Relaxed surfaces of N3H12MgZn4Ga2F15 (C2)

Miller indices refer to the conventional cell with roughly a = 10.0 Å, b = 5.7 Å, c = 12.2 Å, beta = 105.8°. A slab's termination, or an adsorbate's site, needn't be the most stable one. Unless it was free, the lattice is the bulk crystal's, which may come from another functional.

A (100) slab (45 F, 6 Ga, 36 H, 3 Mg, 9 N and 12 Zn atoms), relaxed in r2SCAN with the first 45 atoms held:
111
Lattice="5.7629 0 0 0 12.2607 0 0 0 28.783" pbc="T T F"
H 3.015 9.129 11.67
F 4.329 3.418 11.953
F 1.326 3.458 12.036
H 3.262 7.499 11.972
F 2.812 10.815 12.24
Zn 2.874 4.8 12.258
H 2.311 1.08 12.461
Ga 0.186 10.985 12.569
F 1.315 6.094 12.768
F 4.252 6.204 12.759
H 3.487 2.147 12.945
N 2.898 1.367 13.248
F 5.736 1.367 13.248
Mg 5.708 7.497 13.248
H 3.487 0.587 13.552
F 4.252 8.791 13.738
F 1.315 8.901 13.729
Ga 0.186 4.009 13.928
H 2.311 1.654 14.036
Zn 2.874 10.195 14.239
F 2.812 4.179 14.256
H 3.262 7.496 14.525
F 1.326 11.536 14.461
F 4.329 11.576 14.543
H 3.015 5.866 14.827
Zn 5.747 0.702 15.174
F 0.013 6.842 15.154
N 2.84 6.817 15.163
H 1.828 6.961 15.213
H 0.377 9.413 15.203
F 1.44 2.056 15.558
F 4.322 2.045 15.732
Zn 2.866 3.399 16.116
H 3.258 6.948 16.087
H 4.709 9.4 16.077
F 2.895 9.52 16.136
N 5.721 9.545 16.127
H 0.134 10.496 16.463
F 1.448 4.785 16.747
F 4.208 4.825 16.83
H 0.38 8.866 16.766
F 5.693 12.182 17.034
Zn 5.756 6.167 17.051
H 5.192 2.447 17.254
Ga 3.067 0.092 17.362
F 5.391 2.207 6.705
H 5.624 0.769 7.384
F 5.464 9.467 7.541
Ga 3.463 9.337 7.563
H 5.692 11.295 7.562
Zn 5.642 3.745 7.669
F 1.416 4.863 7.792
F 4.238 5.019 7.869
N 0.143 12.211 7.975
H 1.157 12.251 8.147
Mg 2.748 6.032 8.546
F 2.844 0.2 8.576
F 4 7.598 8.798
H 5.428 -0.001 8.874
F 1.311 7.357 8.917
Ga 2.999 2.104 9.288
Zn 0.072 8.85 9.411
F 0.085 2.855 9.489
H 0.304 6.118 9.646
F 4.196 10.14 9.688
F 1.373 10.258 9.862
H 0.179 4.499 10.114
Zn 2.864 11.472 10.343
F 2.881 5.462 10.391
H 4.694 5.548 10.43
N 5.711 5.468 10.358
H 3.232 8.065 10.4
F 4.295 0.778 10.665
F 1.537 0.795 10.867
Zn 5.752 2.036 11.316
H 0.381 5.701 11.255
H 1.819 8.04 11.297
F 0 8.133 11.32
N 2.833 8.179 11.335
F 4.112 7.386 17.604
F 1.29 7.609 17.658
H 0.611 3.496 17.753
N 0.025 2.707 18.045
F 2.883 2.709 17.998
Mg 2.828 8.958 18.058
H 0.605 1.912 18.333
F 4.264 10.305 18.433
F 1.486 10.314 18.464
H 5.193 2.965 18.834
Ga 3.212 5.6 18.752
F 5.534 5.471 19.024
Zn 0.01 11.513 19.061
F 1.433 0.731 19.411
F 4.121 0.584 19.467
H 0.439 7.945 19.51
Zn 2.854 2.108 19.862
F 2.952 8.359 19.899
H 4.64 8.117 20.111
N 5.649 8.13 20.349
H 3.211 11.407 20.416
F 4.386 3.24 20.462
H 2.906 9.768 20.645
F 1.521 3.256 20.67
H 0.101 9.083 20.685
Zn 0.082 4.511 20.764
F 0.096 10.833 20.891
H 0.073 7.38 21.047
N 2.779 10.73 21.054
H 1.752 10.905 21.12
F 0.104 5.937 21.894
H 3.245 10.794 21.952

A (10-1) slab (45 F, 6 Ga, 36 H, 3 Mg, 9 N and 12 Zn atoms), relaxed in r2SCAN with the first 39 atoms held:
111
Lattice="5.7629 0 0 0 13.5153 0 0 0 27.2498" pbc="T T F"
F 4.322 7.489 11.393
F 1.44 7.359 11.508
Ga 3.067 10.023 11.63
Zn 2.874 3.083 11.888
H 0.377 1.849 12.014
F 5.693 9.91 11.982
F 4.196 12.315 12.291
F 1.371 12.399 12.363
H 4.709 1.22 12.62
H 0.38 0.355 12.727
F 2.895 1.262 12.747
Zn 5.747 8.04 12.739
N 5.721 1.286 12.758
H 2.311 6.563 12.866
F 1.326 3.872 12.996
F 4.329 3.841 13.083
H 3.487 5.441 13.285
N 2.898 6.206 13.625
F 5.736 6.206 13.625
H 0.134 10.694 13.58
Mg 2.827 12.964 13.625
H 0.134 1.718 13.669
H 3.487 6.971 13.964
F 4.329 8.57 14.167
F 1.326 8.54 14.254
H 2.311 5.849 14.384
Zn 5.747 4.371 14.511
F 2.895 11.15 14.503
N 5.721 11.126 14.492
H 0.38 12.057 14.523
H 4.709 11.192 14.63
F 1.371 0.013 14.887
F 4.196 0.096 14.959
H 0.377 10.563 15.236
F 5.693 2.502 15.268
Zn 2.874 9.328 15.361
Ga 3.067 2.389 15.62
F 1.44 5.053 15.741
F 4.322 4.922 15.857
Ga 2.533 0.668 6.534
F 3.762 9.703 7.205
H 3.027 4.678 7.567
F 2.794 12.492 7.694
F 4.05 1.534 7.905
H 3.277 3.01 7.892
H 1.711 3.659 7.859
F 1.321 1.413 8.08
N 2.695 3.859 8.07
H 4.882 9.123 8.072
F 5.648 3.759 8.367
H 0.488 8.134 8.493
Zn 2.866 10.714 8.469
F 4.01 6.328 8.744
F 1.307 6.453 8.786
N 5.607 8.863 8.807
Mg 5.528 1.866 9.097
H 2.757 4.073 9.067
H 0.374 9.695 9.094
H 2.886 13.251 9.17
Zn 5.537 5.424 9.342
H 5.125 8.516 9.637
F 2.703 8.937 9.609
F 1.278 11.153 9.633
F 4.168 11.083 9.981
N 2.738 0.148 10.105
H 3.152 1.08 10.114
Zn 2.769 7.041 10.098
H 1.725 0.209 10.247
F 5.678 0.201 10.202
F 4.139 2.58 10.461
F 1.147 2.746 10.714
H 3.176 13.096 10.831
F 2.536 4.933 10.977
Zn 5.739 11.84 11
Ga 0.52 4.612 11.381
Ga 0.52 7.8 15.869
Zn 5.739 0.572 16.25
F 2.536 7.479 16.272
H 3.176 12.831 16.419
F 1.147 9.665 16.536
F 4.139 9.832 16.789
H 1.725 12.203 17.002
F 5.678 12.21 17.048
H 3.152 11.331 17.135
N 2.738 12.264 17.145
Zn 2.769 5.371 17.152
F 4.168 1.329 17.269
F 1.278 1.259 17.617
F 2.703 3.475 17.641
H 5.125 3.896 17.613
Zn 5.537 6.988 17.908
H 2.886 12.676 18.08
H 0.374 2.717 18.155
H 2.757 8.339 18.183
Mg 5.528 10.546 18.153
N 5.607 3.549 18.443
F 1.307 5.959 18.464
F 4.01 6.084 18.506
Zn 2.866 1.698 18.78
H 0.488 4.278 18.757
F 5.648 8.653 18.882
H 4.882 3.289 19.178
N 2.695 8.553 19.18
F 1.321 10.999 19.17
F 4.05 10.878 19.345
H 1.711 8.753 19.391
H 3.277 9.402 19.358
F 2.794 13.435 19.556
H 3.027 7.734 19.682
F 3.762 2.709 20.045
Ga 2.533 11.744 20.716

A (100) slab (45 F, 6 Ga, 36 H, 3 Mg, 9 N and 12 Zn atoms), relaxed in r2SCAN with the first 46 atoms held:
111
Lattice="5.7629 0 0 0 12.2607 0 0 0 28.4971" pbc="T T F"
F 4.329 3.418 11.446
F 1.326 3.458 11.529
H 3.262 7.499 11.465
F 2.812 10.815 11.733
Zn 2.874 4.8 11.75
H 2.311 1.08 11.953
Ga 0.186 10.985 12.062
F 1.315 6.094 12.26
F 4.252 6.204 12.252
H 3.487 2.147 12.438
N 2.898 1.367 12.741
F 5.736 1.367 12.741
Mg 5.708 7.497 12.741
H 3.487 0.587 13.044
F 4.252 8.791 13.231
F 1.315 8.901 13.222
Ga 0.186 4.009 13.421
H 2.311 1.654 13.529
F 2.812 4.179 13.749
Zn 2.874 10.195 13.732
H 3.262 7.496 14.017
F 1.326 11.536 13.953
F 4.329 11.576 14.036
H 3.015 5.866 14.32
F 0.013 6.842 14.646
Zn 5.747 0.702 14.667
N 2.84 6.817 14.656
H 1.828 6.961 14.706
H 0.377 9.413 14.696
F 1.44 2.056 15.051
F 4.322 2.045 15.225
Zn 2.866 3.399 15.609
H 3.258 6.948 15.58
H 4.709 9.4 15.57
F 2.895 9.52 15.629
N 5.721 9.545 15.62
H 0.134 10.496 15.956
F 1.448 4.785 16.24
F 4.208 4.825 16.322
H 0.38 8.866 16.258
Zn 5.756 6.167 16.544
F 5.693 12.182 16.526
H 5.192 2.447 16.747
Ga 3.067 0.092 16.855
F 1.371 7.571 17.045
F 4.196 7.461 17.054
Ga 3.018 3.669 6.644
H 5.395 0.454 6.891
F 1.671 4.976 7.242
F 4.135 5.189 7.214
Ga 2.897 10.089 7.345
H 1.094 0.224 7.714
N 0.098 0.477 7.791
F 2.809 12.056 7.944
Mg 2.808 6.299 8.096
H 0.036 1.453 8.219
F 1.303 7.521 8.291
F 4.154 7.684 8.446
H 5.392 12.089 8.427
H 0.158 5.91 8.801
F 4.409 10.268 8.936
F 0.049 2.71 9.003
Zn 5.752 8.788 9.017
F 1.57 10.101 9.053
H 0.084 4.305 9.271
N 5.695 5.288 9.576
H 4.708 5.398 9.821
F 2.877 5.533 9.872
H 3.257 8.136 9.929
Zn 2.897 11.707 9.926
F 4.389 0.593 10.336
H 0.507 5.506 10.391
F 1.419 0.617 10.463
Zn 5.723 2.035 10.822
H 1.823 8.019 10.798
F 0.018 8.133 10.848
N 2.829 8.2 10.856
H 2.964 9.14 11.243
H 0.614 3.487 17.279
N 0.072 2.654 17.516
Mg 2.836 8.895 17.538
F 2.923 3.037 17.605
H 0.695 1.857 17.686
F 1.43 10.205 17.979
F 4.191 10.269 18.051
Ga 3.397 4.846 18.172
H 5.311 2.795 18.384
F 5.513 5.37 18.426
Zn 0.007 11.557 18.518
F 4.176 0.686 18.636
F 1.504 0.727 18.749
H 0.368 8.177 18.799
F 2.879 8.171 19.446
H 4.659 8.196 19.575
Zn 2.787 1.968 19.73
F 4.272 3.432 19.699
N 5.671 8.31 19.701
H 3.264 10.79 19.83
Zn 2.807 6.272 19.9
F 1.364 3.392 20.02
H 0.076 9.297 20.016
F 0.095 10.861 20.328
Zn 5.751 4.699 20.362
H 0.262 7.613 20.363
H 1.786 10.864 20.623
N 2.813 10.964 20.731
F 4.35 5.887 21.035
F 1.228 6.137 20.952
H 3.018 11.965 21.055
F 3.098 1.145 21.363
H 3.171 10.293 21.4

A (001) slab (15 F, 2 Ga, 12 H, 1 Mg, 3 N and 4 Zn atoms), relaxed in r2SCAN with the first 13 atoms held:
37
Lattice="5.7629 0 0 -2.8815 4.9845 0 0 0 26.2107" pbc="T T F"
F 4.208 0.592 11.931
F 1.448 0.683 11.916
Ga 0.186 3.606 11.943
F 2.812 3.244 12.016
Zn -0.007 0.011 13.161
H 3.015 2.233 13.482
H 3.258 0.724 14.177
N 2.84 1.649 14.304
F 0.013 1.651 14.33
F 1.315 4.15 14.266
H 1.828 1.561 14.429
F -1.511 4.128 14.374
H 3.262 2.076 15.132
F -0.177 2.061 7.267
H -0.17 0.635 8.226
Zn -0.058 3.192 8.679
N 0.013 0.088 9.096
H 2.563 4.102 9.074
H 1.023 0.105 9.287
F -0.099 4.96 9.404
F 1.588 2.624 9.567
F 4.332 2.429 9.821
H 5.295 0.564 9.862
Zn 2.825 1.65 10.804
Mg -0.056 3.292 15.465
H -2.3 4.78 16.019
H 5.113 0.794 16.55
F 4.245 2.414 16.559
F -0.093 4.878 16.629
F 1.412 2.572 16.669
H 2.174 4.128 16.838
N 2.789 4.949 16.771
H 0.4 0.146 17.653
Zn 2.768 1.499 17.701
F 1.249 1.12 18.92
F 4.189 1.375 19.015
Ga -0.056 2.576 19.509

A (201) slab (45 F, 6 Ga, 36 H, 3 Mg, 9 N and 12 Zn atoms), relaxed in r2SCAN with the first 37 atoms held:
111
Lattice="5.7629 0 0 -2.8815 14.4462 0 0 0 25.517" pbc="T T F"
F 1.326 7.115 11.228
F 4.329 7.181 11.293
F 1.44 10.102 11.341
Zn 2.874 0.03 11.385
F 1.315 1.42 11.437
F 4.252 1.521 11.392
Mg -0.055 2.903 11.425
F 1.315 4.386 11.413
Zn -0.016 8.698 11.428
Zn 2.866 11.554 11.422
F 4.252 4.285 11.457
Zn 2.874 5.776 11.465
F -1.441 10.15 11.509
F -1.555 13.137 11.622
F 1.448 13.072 11.557
H 3.262 3.325 12.629
H 0.377 5.359 12.633
H -0.571 11.034 12.811
H 0.605 12.201 12.914
Ga -2.696 14.284 13.223
F 0.013 2.917 13.44
F -0.07 8.579 13.441
F 2.812 0.107 13.477
H 3.015 1.888 13.455
N 2.84 2.896 13.457
H 1.828 3.049 13.457
H -1.054 5.637 13.462
N -0.041 5.79 13.461
F 2.895 5.769 13.478
H 0.134 6.798 13.463
N 0.017 11.566 13.459
F 2.854 11.566 13.459
Ga 3.067 8.848 13.695
H 0.605 10.931 14.004
H -0.571 12.098 14.107
H 3.258 3.327 14.285
H 0.38 5.361 14.289
F 4.051 7.036 7.039
F -1.383 13.083 7.108
F 1.386 13.291 7.143
F 1.391 4.26 7.159
F 4.278 4.272 7.218
F 1.303 1.408 7.308
F 4.188 1.565 7.302
F 1.41 7.175 7.3
F -0.973 9.889 7.264
F 1.751 10.488 7.312
Mg 2.824 0.125 7.435
Zn -0.065 2.925 7.44
Zn 2.804 5.573 7.38
Zn -0.217 8.127 7.444
Zn 2.84 12.032 7.429
H 3.222 2.603 8.421
H 0.313 0.425 8.47
H 2.347 8.167 8.618
Ga 0.134 11.145 8.579
H 3.447 9.395 8.776
N 2.857 2.905 9.332
N 2.881 8.723 9.294
F 2.881 0.07 9.38
H 4.726 0.136 9.418
N 5.745 0.057 9.37
H 1.845 2.756 9.372
F 0.037 2.894 9.448
F 2.709 5.696 9.4
F 0.002 8.601 9.373
F 3.04 11.756 9.408
H 3.041 3.901 9.46
H -2.642 13.518 9.49
Ga 0.242 5.862 9.713
H 3.478 8.115 9.864
H 2.249 9.227 9.931
H 0.412 0.597 10.127
H 3.321 2.377 10.077
F -1.557 10.002 15.29
F 1.456 10.049 15.35
Zn 2.893 0.117 15.485
Zn 0.013 2.884 15.47
F 4.119 4.261 15.502
F 1.342 4.412 15.471
Mg 2.822 5.823 15.485
F 4.159 7.307 15.496
Zn 2.865 11.571 15.474
F -1.355 12.939 15.5
F 4.264 1.522 15.609
F 1.357 7.134 15.576
Zn -0.02 8.65 15.564
F 1.321 12.913 15.605
F 1.332 1.383 15.65
H 0.404 0.422 16.803
H 0.464 6.293 16.843
H 3.136 8.515 16.839
Ga 0.097 12.097 17.308
F 3.072 5.639 17.447
F 2.919 11.659 17.441
F -0.337 3.148 17.474
Ga 3.337 3.319 17.457
F 0.092 8.616 17.512
F 0.061 14.178 17.495
H -1.021 5.961 17.587
H 3.018 13.396 17.607
N 2.876 14.424 17.643
H 4.745 0.161 17.667
H 0.212 4.839 17.665
N 0.01 5.85 17.656
H 1.679 8.778 17.671
N 2.724 8.937 17.677
H 2.905 9.96 17.667
H 0.464 0.379 18.447
H 0.363 6.319 18.48
H 3.174 8.511 18.478
